Relaxed structures from a DFT study of N on C's site at the quadruple Shockley stacking fault (4,4) on (0001) in SiC (P63mc); 4H polytype

They can include metastable forms, forms that only their symmetry keeps from distorting, and reference structures, such as a clean host or a free molecule. Many lattices were held, and may come from another functional. Learned potentials proposed many of the starting structures, and made any amorphous part.

A periodic cell with the fault and a point defect at one site (143 C, 1 N and 144 Si atoms, charge +1), relaxed in r2SCAN:
288
Lattice="9.2277 -5.3276 0 0 10.6552 0 0 0 30.1986" pbc="T T T"
Si 4.614 -2.664 0.008
Si 7.69 -2.664 0.008
Si 0 0 0.008
Si 3.076 0 0.008
Si 6.152 0 0.008
Si 1.538 2.663 0.008
Si 4.614 2.663 0.008
Si 7.69 2.663 0.008
Si 0 5.327 0.008
Si 3.076 5.327 0.008
Si 6.152 5.327 0.008
Si 1.538 7.991 0.008
C 4.614 -2.664 1.9
C 7.69 -2.664 1.9
C 0 -0.001 1.9
C 3.076 -0.001 1.9
C 6.152 -0.001 1.9
C 1.538 2.663 1.9
C 4.614 2.663 1.9
C 7.69 2.663 1.9
C 0 5.327 1.9
C 3.076 5.327 1.9
C 6.152 5.327 1.9
C 1.538 7.991 1.9
Si 6.152 -3.552 2.524
Si 1.538 -0.889 2.525
Si 4.614 -0.889 2.524
Si 7.69 -0.889 2.524
Si 0 1.775 2.525
Si 3.076 1.775 2.524
Si 6.152 1.775 2.524
Si 1.538 4.439 2.524
Si 4.614 4.439 2.524
Si 7.69 4.439 2.524
Si 0 7.103 2.524
Si 3.076 7.103 2.524
C 6.152 -3.553 4.412
C 1.538 -0.889 4.413
C 4.614 -0.889 4.413
C 7.69 -0.888 4.413
C 0 1.775 4.413
C 3.076 1.775 4.413
C 6.152 1.775 4.412
C 1.538 4.439 4.412
C 4.614 4.439 4.413
C 7.69 4.439 4.412
C 0 7.103 4.412
C 3.076 7.103 4.412
Si 7.69 -4.44 5.042
Si 3.076 -1.777 5.042
Si 6.152 -1.777 5.041
Si 1.538 0.887 5.042
Si 4.614 0.887 5.041
Si 7.69 0.887 5.042
Si 0 3.551 5.041
Si 3.076 3.551 5.041
Si 6.152 3.551 5.041
Si 1.538 6.215 5.041
Si 4.614 6.215 5.041
Si 0 8.879 5.041
C 7.691 -4.44 6.938
C 3.076 -1.777 6.938
C 6.152 -1.777 6.937
C 1.539 0.887 6.938
C 4.614 0.887 6.938
C 7.69 0.887 6.938
C 0 3.551 6.938
C 3.077 3.551 6.938
C 6.153 3.551 6.938
C 1.539 6.215 6.938
C 4.614 6.215 6.938
C 0.001 8.879 6.938
Si 6.152 -3.553 7.557
Si 1.539 -0.889 7.558
Si 4.614 -0.889 7.558
Si 7.69 -0.888 7.558
Si 0.001 1.775 7.558
Si 3.077 1.775 7.557
Si 6.152 1.775 7.558
Si 1.539 4.439 7.558
Si 4.614 4.439 7.558
Si 7.691 4.439 7.558
Si 0.001 7.103 7.557
Si 3.077 7.102 7.558
C 6.153 -3.553 9.45
C 0.001 7.103 9.45
C 1.539 -0.889 9.451
C 4.614 -0.889 9.451
C 7.689 -0.888 9.452
C 0.001 1.775 9.451
C 3.077 1.775 9.451
C 6.152 1.775 9.451
C 1.539 4.439 9.451
C 4.615 4.438 9.451
C 7.692 4.44 9.452
C 3.077 7.101 9.452
Si 7.69 -2.664 10.071
Si 0.002 0 10.072
Si 3.077 -0.001 10.071
Si 6.151 0 10.072
Si 1.539 2.663 10.071
Si 4.615 2.663 10.071
Si 7.691 2.663 10.071
Si 0 5.327 10.071
Si 3.077 5.325 10.073
Si 6.153 5.327 10.071
Si 1.539 7.99 10.071
Si 4.615 7.99 10.071
C 7.69 -2.664 11.965
C 0.004 0.001 11.971
C 3.077 -0.001 11.969
C 6.15 0.001 11.971
C 1.539 2.663 11.969
C 4.615 2.663 11.969
C 7.692 2.664 11.965
C 0 5.327 11.965
C 3.077 5.323 11.971
C 6.154 5.327 11.965
C 1.539 7.989 11.965
C 4.615 7.989 11.965
Si 7.691 -4.439 12.585
Si 6.151 -1.778 12.585
Si 9.226 -1.775 12.583
Si 1.542 0.889 12.585
Si 4.612 0.889 12.585
Si 7.691 0.889 12.585
Si 3.077 3.547 12.585
Si 6.155 3.552 12.583
Si 1.538 6.214 12.585
Si 4.616 6.214 12.585
Si 0.002 8.878 12.585
Si 3.077 8.875 12.583
C 7.692 -4.439 14.478
C 6.151 -1.776 14.478
C 1.545 0.891 14.498
C 4.609 0.891 14.498
C 7.689 0.889 14.478
C 3.077 3.544 14.498
C -0.001 3.552 14.477
C 6.155 3.553 14.477
C 1.539 6.212 14.478
C 4.615 6.213 14.478
C 0.003 8.88 14.478
C 3.077 8.876 14.476
Si 6.153 -3.552 15.103
Si 9.224 -3.547 15.102
Si 4.613 -0.896 15.102
Si 7.689 -0.887 15.104
Si 3.077 1.775 15.081
Si 6.158 1.781 15.102
Si 1.532 4.44 15.102
Si 4.622 4.441 15.102
Si 7.693 4.441 15.104
Si 0.001 7.103 15.104
Si 3.077 7.1 15.104
Si 1.541 9.76 15.102
C 6.153 -3.552 16.998
C 1.553 -0.876 16.997
C 4.601 -0.876 16.997
C 7.689 -0.887 16.999
C 0.018 1.781 16.997
N 3.077 1.775 16.998
C 6.135 1.781 16.997
C 1.543 4.421 16.997
C 4.611 4.421 16.997
C 7.693 4.44 16.999
C 0.001 7.103 16.998
C 3.077 7.101 16.999
Si 7.692 -4.441 17.629
Si 6.153 -1.774 17.629
Si 9.223 -1.773 17.633
Si 1.519 0.876 17.632
Si 4.635 0.876 17.632
Si 7.689 0.887 17.629
Si 3.077 3.574 17.632
Si 6.159 3.555 17.633
Si 1.54 6.214 17.629
Si 4.614 6.214 17.629
Si 0.001 8.881 17.629
Si 3.077 8.872 17.633
C 7.693 -4.438 19.509
C 6.15 -1.775 19.509
C 1.551 0.895 19.495
C 4.602 0.895 19.496
C 7.688 0.89 19.509
C 3.077 3.537 19.496
C -0.001 3.553 19.511
C 6.154 3.552 19.511
C 1.538 6.213 19.509
C 4.615 6.213 19.509
C 0.004 8.88 19.509
C 3.077 8.878 19.511
Si 7.689 -2.663 20.145
Si 0 0 20.139
Si 3.077 -0.006 20.145
Si 6.153 -0.001 20.139
Si 9.227 0.001 20.145
Si 1.533 2.667 20.144
Si 4.62 2.667 20.145
Si 7.693 2.665 20.145
Si 3.077 5.329 20.139
Si 6.154 5.329 20.145
Si 1.539 7.989 20.145
Si 4.615 7.989 20.145
C 7.689 -2.663 22.023
C 0.004 0.003 22.019
C 3.076 0.001 22.021
C 6.148 0.002 22.019
C 1.539 2.663 22.021
C 4.614 2.663 22.021
C 7.691 2.665 22.024
C -0.001 5.328 22.024
C 3.076 5.323 22.019
C 6.153 5.328 22.024
C 1.538 7.99 22.023
C 4.614 7.99 22.023
Si 6.152 -3.552 22.657
Si 1.539 -0.889 22.656
Si 4.614 -0.889 22.656
Si 7.689 -0.887 22.655
Si 0 1.777 22.656
Si 3.076 1.776 22.656
Si 6.153 1.777 22.656
Si 1.537 4.44 22.655
Si 4.615 4.44 22.656
Si 7.692 4.441 22.655
Si 0 7.104 22.657
Si 3.076 7.102 22.655
C 6.152 -3.552 24.537
C 1.539 -0.888 24.535
C 4.613 -0.888 24.535
C 7.688 -0.887 24.535
C 0 1.776 24.536
C 3.076 1.776 24.535
C 6.152 1.776 24.536
C 1.538 4.439 24.535
C 4.614 4.439 24.535
C 7.691 4.44 24.535
C 0 7.104 24.537
C 3.076 7.102 24.535
Si 7.69 -4.44 25.173
Si 3.076 -1.777 25.172
Si 6.151 -1.776 25.173
Si 1.538 0.888 25.173
Si 4.614 0.888 25.173
Si 7.69 0.888 25.173
Si -0.001 3.552 25.172
Si 3.076 3.552 25.173
Si 6.153 3.552 25.172
Si 1.538 6.215 25.173
Si 4.614 6.215 25.173
Si 0.001 8.879 25.173
C 7.69 -4.44 27.061
C 3.076 -1.777 27.061
C 6.151 -1.776 27.061
C 1.538 0.888 27.061
C 4.614 0.888 27.061
C 7.689 0.888 27.061
C -0.001 3.552 27.061
C 3.076 3.551 27.061
C 6.152 3.551 27.061
C 1.538 6.215 27.061
C 4.614 6.215 27.061
C 0 8.879 27.061
Si 6.152 -3.552 27.689
Si 1.538 -0.888 27.689
Si 4.614 -0.888 27.69
Si 7.689 -0.888 27.69
Si 0 1.776 27.689
Si 3.076 1.776 27.69
Si 6.152 1.776 27.69
Si 1.538 4.439 27.689
Si 4.614 4.439 27.689
Si 7.69 4.439 27.69
Si 0 7.103 27.689
Si 3.076 7.103 27.689
C 6.152 -3.552 29.573
C 1.538 -0.888 29.573
C 4.614 -0.889 29.573
C 7.69 -0.889 29.573
C 0 1.776 29.573
C 3.076 1.775 29.573
C 6.152 1.776 29.573
C 1.538 4.439 29.573
C 4.614 4.439 29.573
C 7.69 4.439 29.574
C 0 7.103 29.573
C 3.076 7.103 29.573

A periodic cell with the fault and a point defect at one site (143 C, 1 N and 144 Si atoms, charge +1), relaxed in r2SCAN:
288
Lattice="9.2277 -5.3276 0 0 10.6552 0 0 0 30.1986" pbc="T T T"
Si 4.614 -2.664 0.007
Si 7.69 -2.664 0.007
Si 0 0 0.007
Si 3.076 0 0.007
Si 6.152 0 0.007
Si 1.538 2.664 0.007
Si 4.614 2.664 0.007
Si 7.69 2.664 0.008
Si 0 5.327 0.008
Si 3.076 5.327 0.007
Si 6.152 5.327 0.008
Si 1.538 7.991 0.007
C 4.614 -2.664 1.902
C 7.69 -2.664 1.901
C 0 0 1.902
C 3.076 0 1.901
C 6.152 0 1.902
C 1.538 2.664 1.901
C 4.614 2.664 1.902
C 7.69 2.664 1.902
C 0 5.327 1.902
C 3.076 5.327 1.902
C 6.152 5.327 1.902
C 1.538 7.991 1.901
Si 6.152 -3.552 2.524
Si 1.538 -0.888 2.523
Si 4.614 -0.888 2.523
Si 7.69 -0.888 2.523
Si 0 1.776 2.523
Si 3.076 1.776 2.523
Si 6.152 1.776 2.523
Si 1.538 4.439 2.523
Si 4.614 4.439 2.523
Si 7.69 4.439 2.523
Si 0 7.103 2.524
Si 3.076 7.103 2.523
C 6.152 -3.552 4.414
C 1.538 -0.888 4.413
C 4.614 -0.888 4.413
C 7.69 -0.888 4.413
C 0 1.775 4.413
C 3.076 1.775 4.413
C 6.152 1.776 4.413
C 1.538 4.439 4.413
C 4.614 4.439 4.414
C 7.69 4.439 4.413
C 0 7.103 4.414
C 3.076 7.103 4.413
Si 7.69 -4.44 5.04
Si 3.076 -1.776 5.04
Si 6.151 -1.776 5.041
Si 1.538 0.888 5.04
Si 4.614 0.888 5.04
Si 7.69 0.888 5.04
Si 0 3.551 5.04
Si 3.076 3.551 5.04
Si 6.152 3.552 5.041
Si 1.538 6.214 5.041
Si 4.614 6.215 5.04
Si 0 8.879 5.04
C 7.69 -4.44 6.938
C 3.076 -1.777 6.939
C 6.15 -1.776 6.939
C 1.538 0.888 6.938
C 4.614 0.888 6.939
C 7.69 0.888 6.937
C -0.001 3.551 6.938
C 3.076 3.551 6.939
C 6.153 3.552 6.939
C 1.538 6.213 6.939
C 4.614 6.215 6.937
C 0.001 8.879 6.939
Si 6.151 -3.552 7.556
Si 1.538 -0.888 7.556
Si 4.612 -0.888 7.558
Si 7.689 -0.888 7.556
Si 0 1.776 7.555
Si 3.076 1.775 7.556
Si 6.153 1.776 7.556
Si 1.538 4.437 7.557
Si 4.615 4.439 7.556
Si 7.691 4.44 7.557
Si 0 7.102 7.556
Si 3.076 7.102 7.556
C 6.151 -3.552 9.449
C 7.688 -0.888 9.45
C 6.153 1.776 9.45
C 4.615 4.439 9.45
C 0 7.101 9.45
C 3.076 7.101 9.45
C 1.538 -0.889 9.452
C 4.611 -0.887 9.455
C 0 1.775 9.452
C 3.076 1.775 9.452
C 1.538 4.436 9.455
C 7.693 4.44 9.455
Si 7.687 -2.663 10.068
Si 0.003 0.001 10.069
Si 3.073 0.001 10.069
Si 6.152 0.001 10.07
Si 9.226 -0.002 10.07
Si 1.538 2.659 10.069
Si 4.616 2.665 10.068
Si 7.691 2.662 10.07
Si 3.077 5.326 10.07
Si 6.152 5.328 10.07
Si 1.538 7.988 10.068
Si 4.613 7.99 10.07
C 4.612 -2.664 11.964
C 7.688 -2.664 11.962
C 0.006 0.003 11.981
C 3.07 0.003 11.981
C 6.15 0 11.964
C 1.538 2.656 11.981
C 4.616 2.664 11.962
C 7.692 2.664 11.964
C 0 5.325 11.964
C 3.076 5.325 11.964
C 6.154 5.328 11.964
C 1.538 7.989 11.962
Si 7.686 -4.436 12.582
Si 6.15 -1.776 12.585
Si 9.222 -1.775 12.582
Si 1.538 0.887 12.561
Si 4.618 0.891 12.582
Si 7.69 0.887 12.585
Si 3.082 3.552 12.583
Si 6.154 3.552 12.585
Si 1.538 6.213 12.585
Si 4.614 6.215 12.585
Si 0.002 8.873 12.582
Si 3.075 8.873 12.582
C 7.708 -4.444 14.472
C 3.07 -1.759 14.472
C 6.152 -1.777 14.474
N 1.539 0.887 14.475
C 4.596 0.884 14.472
C 7.69 0.887 14.475
C 0.012 3.537 14.472
C 3.064 3.537 14.472
C 6.152 3.551 14.474
C 1.538 6.215 14.474
C 4.614 6.215 14.474
C 0.007 8.896 14.472
Si 6.154 -3.551 15.112
Si 9.21 -3.542 15.117
Si 4.618 -0.891 15.113
Si 7.689 -0.891 15.112
Si 3.095 1.786 15.117
Si 6.15 1.777 15.112
Si 1.538 4.444 15.113
Si 4.615 4.437 15.112
Si 7.686 4.436 15.113
Si 0.003 7.103 15.112
Si 3.074 7.103 15.112
Si 1.538 9.745 15.117
C 6.155 -3.554 16.998
C 1.538 -0.876 16.986
C 4.617 -0.89 16.998
C 7.693 -0.89 16.998
C 0.011 1.769 16.986
C 3.066 1.769 16.986
C 6.15 1.774 16.998
C 1.538 4.442 16.998
C 4.612 4.437 16.998
C 7.688 4.438 16.998
C 0.001 7.106 16.998
C 3.076 7.106 16.998
Si 3.081 -1.776 17.629
Si 6.155 -1.778 17.631
Si 1.538 0.887 17.639
Si 4.617 0.883 17.629
Si 7.69 0.887 17.63
Si 6.149 3.549 17.631
Si 0.003 3.555 17.629
Si 3.073 3.555 17.629
Si 9.223 3.551 17.629
Si 1.538 6.218 17.631
Si 4.614 6.215 17.63
Si 7.688 6.21 17.629
C 7.693 -4.439 19.507
C 3.075 -1.775 19.507
C 6.152 -1.776 19.51
C 1.538 0.887 19.511
C 4.612 0.889 19.507
C 7.69 0.887 19.509
C 0.001 3.549 19.507
C 3.076 3.549 19.507
C 6.153 3.552 19.51
C 1.539 6.215 19.51
C 4.615 6.215 19.509
C 0.002 8.88 19.507
Si 4.614 -2.664 20.143
Si 7.69 -2.664 20.143
Si 3.077 -0.001 20.145
Si 6.152 0 20.142
Si 1.539 2.664 20.145
Si 4.615 2.664 20.143
Si 7.69 2.663 20.143
Si 0 5.327 20.142
Si 3.077 5.327 20.142
Si 6.152 5.328 20.143
Si 1.539 7.99 20.143
Si 0 10.654 20.145
C 4.614 -2.664 22.023
C 7.691 -2.664 22.024
C 0.001 0 22.024
C 3.076 0 22.024
C 6.152 0 22.023
C 1.539 2.663 22.024
C 4.615 2.663 22.024
C 7.691 2.664 22.023
C 0.001 5.326 22.023
C 3.077 5.326 22.023
C 6.153 5.328 22.023
C 1.539 7.991 22.024
Si 6.152 -3.552 22.656
Si 1.539 -0.889 22.656
Si 4.615 -0.888 22.656
Si 7.69 -0.888 22.655
Si 0 1.776 22.656
Si 3.077 1.776 22.656
Si 6.153 1.776 22.656
Si 1.539 4.439 22.656
Si 4.615 4.439 22.655
Si 7.69 4.439 22.656
Si 0.001 7.103 22.655
Si 3.077 7.103 22.655
C 6.153 -3.552 24.538
C 1.539 -0.888 24.538
C 4.615 -0.888 24.538
C 7.69 -0.888 24.538
C 0.001 1.775 24.538
C 3.077 1.775 24.538
C 6.153 1.775 24.538
C 1.539 4.439 24.538
C 4.615 4.439 24.538
C 7.69 4.439 24.538
C 0.001 7.103 24.538
C 3.077 7.103 24.537
Si 7.69 -4.44 25.173
Si 3.077 -1.776 25.173
Si 6.153 -1.776 25.173
Si 1.539 0.887 25.173
Si 4.615 0.888 25.173
Si 7.691 0.888 25.173
Si 0.001 3.552 25.173
Si 3.077 3.551 25.173
Si 6.152 3.551 25.173
Si 1.539 6.215 25.173
Si 4.615 6.215 25.173
Si 0.001 8.879 25.173
C 7.69 -4.44 27.063
C 3.076 -1.776 27.063
C 6.152 -1.776 27.063
C 1.539 0.888 27.063
C 4.615 0.888 27.063
C 7.69 0.888 27.063
C 0.001 3.551 27.063
C 3.077 3.552 27.063
C 6.152 3.552 27.063
C 1.538 6.215 27.063
C 4.614 6.215 27.063
C 0 8.879 27.063
Si 6.152 -3.552 27.689
Si 1.538 -0.888 27.689
Si 4.614 -0.888 27.689
Si 7.69 -0.888 27.689
Si 0.001 1.776 27.689
Si 3.077 1.776 27.689
Si 6.152 1.776 27.689
Si 1.539 4.439 27.689
Si 4.614 4.44 27.689
Si 7.69 4.439 27.689
Si 0.001 7.103 27.689
Si 3.077 7.103 27.689
C 6.152 -3.552 29.575
C 1.538 -0.888 29.575
C 4.614 -0.888 29.575
C 7.69 -0.888 29.575
C 0 1.776 29.575
C 3.076 1.776 29.575
C 6.152 1.776 29.575
C 1.538 4.439 29.575
C 4.614 4.439 29.575
C 7.69 4.439 29.575
C 0 7.103 29.575
C 3.076 7.103 29.575

A periodic cell with the fault and a point defect at one site (143 C, 1 N and 144 Si atoms, charge +1), relaxed in r2SCAN:
288
Lattice="9.2277 -5.3276 0 0 10.6552 0 0 0 30.1986" pbc="T T T"
Si 4.614 -2.664 0.009
Si 7.69 -2.664 0.009
Si 0.001 0 0.009
Si 3.076 0 0.009
Si 6.152 0 0.009
Si 1.538 2.663 0.009
Si 4.615 2.663 0.009
Si 7.69 2.663 0.009
Si 0.001 5.327 0.009
Si 3.077 5.327 0.009
Si 6.152 5.327 0.009
Si 1.539 7.991 0.009
C 4.615 -2.664 1.899
C 7.691 -2.664 1.899
C 0.001 0 1.899
C 3.077 0 1.899
C 6.153 0 1.899
C 1.539 2.663 1.899
C 4.615 2.664 1.899
C 7.691 2.664 1.899
C 0.001 5.327 1.899
C 3.077 5.327 1.899
C 6.153 5.327 1.899
C 1.539 7.991 1.899
Si 6.153 -3.552 2.526
Si 1.539 -0.888 2.526
Si 4.615 -0.888 2.526
Si 7.691 -0.888 2.526
Si 0.001 1.776 2.526
Si 3.077 1.776 2.526
Si 6.153 1.776 2.526
Si 1.539 4.439 2.525
Si 4.615 4.439 2.526
Si 7.691 4.439 2.525
Si 0.001 7.103 2.526
Si 3.077 7.103 2.526
C 6.153 -3.552 4.411
C 1.539 -0.888 4.412
C 4.615 -0.888 4.411
C 7.691 -0.888 4.412
C 0.001 1.776 4.412
C 3.077 1.776 4.412
C 6.153 1.776 4.412
C 1.539 4.44 4.411
C 4.615 4.44 4.412
C 7.691 4.44 4.411
C 0.001 7.103 4.412
C 3.077 7.103 4.412
Si 7.691 -4.44 5.043
Si 3.077 -1.776 5.043
Si 6.153 -1.776 5.043
Si 1.539 0.888 5.043
Si 4.615 0.888 5.043
Si 7.691 0.888 5.043
Si 0.001 3.552 5.043
Si 3.077 3.552 5.043
Si 6.153 3.552 5.043
Si 1.539 6.215 5.043
Si 4.615 6.216 5.043
Si 0.001 8.879 5.043
C 7.691 -4.44 6.937
C 3.077 -1.776 6.937
C 6.153 -1.776 6.937
C 1.539 0.888 6.937
C 4.615 0.888 6.937
C 7.691 0.888 6.937
C 0.001 3.551 6.937
C 3.077 3.551 6.937
C 6.153 3.551 6.937
C 1.539 6.215 6.937
C 4.615 6.215 6.937
C 0.001 8.879 6.937
Si 6.153 -3.552 7.559
Si 1.539 -0.888 7.559
Si 4.615 -0.888 7.559
Si 7.691 -0.888 7.559
Si 0.001 1.776 7.559
Si 3.077 1.776 7.559
Si 6.153 1.776 7.559
Si 1.539 4.439 7.559
Si 4.615 4.439 7.559
Si 7.691 4.439 7.559
Si 0.001 7.103 7.559
Si 3.077 7.103 7.559
C 4.615 -0.888 9.45
C 6.152 -3.552 9.45
C 1.539 -0.889 9.45
C 7.69 -0.889 9.45
C 0.001 1.775 9.45
C 3.077 1.775 9.45
C 6.153 1.775 9.45
C 1.539 4.439 9.45
C 4.615 4.439 9.45
C 7.691 4.439 9.45
C 0.001 7.103 9.45
C 3.077 7.103 9.45
Si 4.614 -2.664 10.072
Si 7.691 -2.665 10.072
Si 0.001 -0.001 10.072
Si 3.077 -0.001 10.072
Si 6.152 0 10.072
Si 1.539 2.663 10.072
Si 4.615 2.663 10.072
Si 7.691 2.663 10.072
Si 0.001 5.326 10.072
Si 3.077 5.327 10.072
Si 6.153 5.327 10.072
Si 1.539 7.991 10.072
C 4.614 -2.665 11.966
C 7.69 -2.665 11.966
C 0.001 -0.001 11.966
C 3.076 -0.001 11.966
C 6.152 -0.001 11.966
C 1.539 2.663 11.966
C 4.615 2.663 11.966
C 7.691 2.663 11.966
C 0 5.326 11.966
C 3.077 5.326 11.966
C 6.153 5.327 11.966
C 1.539 7.99 11.966
Si 7.691 -4.44 12.586
Si 3.076 -1.777 12.586
Si 6.152 -1.777 12.585
Si 1.539 0.887 12.584
Si 4.614 0.887 12.585
Si 7.69 0.887 12.585
Si 0 3.55 12.586
Si 3.077 3.55 12.586
Si 6.153 3.551 12.585
Si 1.539 6.214 12.585
Si 4.614 6.214 12.585
Si 0.001 8.878 12.586
C 7.692 -4.44 14.482
C 6.152 -1.777 14.478
C 1.538 0.886 14.481
C 4.613 0.887 14.482
C 7.69 0.886 14.479
C 0 3.548 14.482
C 3.076 3.548 14.482
C 6.152 3.55 14.479
C 1.538 6.214 14.478
C 4.614 6.214 14.479
C 0.002 8.879 14.482
C 3.075 8.879 14.482
Si 1.538 -0.888 15.102
Si 4.615 -0.89 15.102
Si 7.69 -0.889 15.103
Si 0.002 1.773 15.103
Si 3.075 1.773 15.103
Si 6.153 1.775 15.103
Si 1.538 4.439 15.102
Si 4.615 4.438 15.103
Si 7.689 4.437 15.102
Si 0.001 7.101 15.103
Si 3.076 7.101 15.103
Si 6.152 7.102 15.103
C 1.538 -0.883 17.018
C 4.615 -0.89 17.001
C 7.691 -0.891 17.001
C 0.006 1.77 17.018
C 3.07 1.771 17.018
C 6.151 1.774 17.001
C 1.538 4.439 17.001
C 4.613 4.437 17.001
C 7.689 4.437 17.001
C 0.001 7.103 17.001
C 3.076 7.103 17.001
C 6.153 7.101 17.001
Si 3.082 -1.78 17.618
Si 6.154 -1.779 17.621
Si 1.538 0.886 17.594
Si 4.619 0.882 17.618
Si 7.69 0.886 17.62
Si 6.15 3.549 17.621
Si 9.223 3.548 17.618
Si 0.001 3.555 17.618
Si 3.075 3.556 17.618
Si 1.538 6.216 17.621
Si 4.614 6.214 17.62
Si 7.685 6.21 17.618
C 7.708 -4.438 19.508
C 3.064 -1.764 19.508
C 6.151 -1.778 19.51
N 1.538 0.886 19.51
C 4.596 0.889 19.508
C 7.69 0.886 19.509
C 0.006 3.533 19.508
C 3.07 3.533 19.508
C 6.152 3.55 19.51
C 1.538 6.213 19.51
C 4.614 6.214 19.509
C 0.012 8.891 19.508
Si 4.614 -2.664 20.143
Si 7.686 -2.663 20.145
Si 3.096 -0.013 20.147
Si 6.151 -0.004 20.143
Si 1.538 2.684 20.147
Si 4.618 2.664 20.145
Si 7.689 2.664 20.143
Si 0.002 5.325 20.143
Si 3.074 5.325 20.143
Si 6.153 5.324 20.143
Si 9.209 5.315 20.146
Si 1.538 7.985 20.145
C 7.688 -2.665 22.024
C 0.013 0.006 22.01
C 3.063 0.006 22.01
C 6.15 0 22.023
C 1.538 2.647 22.01
C 4.615 2.663 22.024
C 7.692 2.663 22.023
C -0.001 5.324 22.023
C 3.076 5.323 22.023
C 6.154 5.328 22.023
C 1.538 7.988 22.024
C 4.611 7.991 22.023
Si 9.222 -3.55 22.658
Si 4.615 -0.89 22.653
Si 7.688 -0.888 22.658
Si 3.081 1.777 22.658
Si 6.154 1.775 22.658
Si 1.538 4.439 22.652
Si 4.616 4.439 22.658
Si 7.689 4.438 22.652
Si 0 7.1 22.658
Si 3.076 7.1 22.658
Si 6.15 7.103 22.658
Si 1.538 9.759 22.658
C 6.151 -3.552 24.536
C 1.538 -0.889 24.534
C 4.61 -0.887 24.532
C 7.689 -0.889 24.536
C 0.001 1.774 24.534
C 3.075 1.774 24.534
C 6.153 1.775 24.536
C 1.538 4.434 24.531
C 4.615 4.439 24.536
C 7.694 4.441 24.531
C 0 7.101 24.536
C 3.076 7.101 24.536
Si 7.689 -4.44 25.174
Si 6.15 -1.776 25.173
Si 9.227 -1.777 25.174
Si 1.538 0.887 25.174
Si 4.614 0.888 25.174
Si 7.69 0.887 25.175
Si 3.077 3.551 25.174
Si 6.153 3.551 25.172
Si 1.538 6.213 25.173
Si 4.614 6.214 25.175
Si 0.001 8.877 25.174
Si 3.075 8.877 25.174
C 7.69 -4.44 27.06
C 3.076 -1.777 27.06
C 6.151 -1.776 27.059
C 1.538 0.887 27.06
C 4.614 0.887 27.06
C 7.69 0.887 27.061
C 0 3.551 27.06
C 3.076 3.551 27.06
C 6.153 3.552 27.059
C 1.538 6.213 27.059
C 4.614 6.215 27.061
C 0.001 8.879 27.06
Si 6.152 -3.552 27.69
Si 1.538 -0.889 27.691
Si 4.614 -0.889 27.691
Si 7.69 -0.889 27.69
Si 0 1.775 27.691
Si 3.076 1.775 27.691
Si 6.152 1.775 27.69
Si 1.538 4.438 27.691
Si 4.615 4.439 27.69
Si 7.69 4.439 27.691
Si 0 7.102 27.69
Si 3.076 7.102 27.69
C 6.152 -3.552 29.572
C 1.539 -0.888 29.572
C 4.614 -0.888 29.572
C 7.69 -0.889 29.572
C 0.001 1.775 29.572
C 3.077 1.775 29.572
C 6.152 1.776 29.572
C 1.539 4.439 29.572
C 4.615 4.439 29.572
C 7.691 4.439 29.572
C 0.001 7.103 29.572
C 3.076 7.103 29.572
